Relaxed surfaces of S4B4As3 (P-3)

Miller indices refer to the conventional cell with roughly a = 6.1 Å, c = 23.4 Å. A slab's termination, or an adsorbate's site, needn't be the most stable one. Unless it was free, the lattice is the bulk crystal's, which may come from another functional.

A (0001) slab (12 As, 16 B and 16 S atoms), relaxed in r2SCAN+rVV10:
44
Lattice="6.1199 0 0 -3.0599 5.3 0 0 0 34.2565" pbc="T T F"
As 4.078 0 6.94
As 1.021 1.769 6.94
As -2.039 3.532 6.94
As 2.037 0 8.321
As -1.018 1.764 8.321
As 2.042 3.536 8.321
S 0 0 12.038
S 3.065 0 12.044
S 1.528 2.646 12.044
S -1.532 2.654 12.044
B 1.53 0.881 12.875
B 4.592 0.885 12.875
B 0 3.533 12.876
B 3.058 3.534 12.875
B 1.53 0.881 14.573
B 4.592 0.884 14.573
B 0 3.533 14.574
B 3.058 3.534 14.573
S 0.001 1.767 15.406
S 3.06 1.767 15.404
S -1.531 4.416 15.406
S 1.529 4.418 15.406
S 1.53 0.882 18.85
S 4.591 0.884 18.85
S 0 3.533 18.853
S 3.059 3.533 18.85
B 0.002 1.766 19.684
B 3.06 1.767 19.683
B -1.532 4.416 19.684
B 1.53 4.419 19.684
B 0.002 1.766 21.382
B 3.06 1.767 21.38
B -1.532 4.415 21.382
B 1.53 4.419 21.382
S 0 0 22.218
S 3.055 0 22.212
S -1.527 2.646 22.212
S 1.532 2.654 22.212
As 4.083 0 25.935
As 1.018 1.764 25.935
As -2.041 3.536 25.935
As 2.042 0 27.317
As -1.021 1.768 27.317
As 2.039 3.531 27.317

A (0001) slab (12 As, 16 B and 16 S atoms), relaxed in r2SCAN+rVV10:
44
Lattice="6.1199 0 0 -3.0599 5.3 0 0 0 34.1079" pbc="T T F"
S 1.53 0.882 6.94
S 4.591 0.884 6.94
S 0 3.533 6.943
S 3.059 3.533 6.94
B 0.002 1.766 7.774
B 3.06 1.767 7.772
B -1.532 4.416 7.774
B 1.53 4.419 7.774
B 0.002 1.766 9.471
B 3.06 1.767 9.47
B -1.532 4.415 9.471
B 1.53 4.419 9.471
S 0 0 10.308
S 3.055 0 10.302
S -1.527 2.646 10.302
S 1.532 2.654 10.302
As 4.083 0 14.025
As 1.018 1.764 14.025
As -2.041 3.536 14.025
As 2.042 0 15.406
As -1.021 1.768 15.406
As 2.039 3.531 15.406
As 4.078 0 18.702
As 1.021 1.769 18.702
As -2.039 3.532 18.702
As 2.037 0 20.083
As -1.018 1.764 20.083
As 2.042 3.536 20.083
S 0 0 23.8
S 3.065 0 23.806
S 1.528 2.646 23.806
S -1.532 2.654 23.806
B 1.53 0.881 24.636
B 4.592 0.885 24.636
B 0 3.533 24.638
B 3.058 3.534 24.636
B 1.53 0.881 26.334
B 4.592 0.884 26.334
B 0 3.533 26.336
B 3.058 3.534 26.334
S 0.001 1.767 27.168
S 3.06 1.767 27.165
S -1.531 4.416 27.168
S 1.529 4.418 27.168
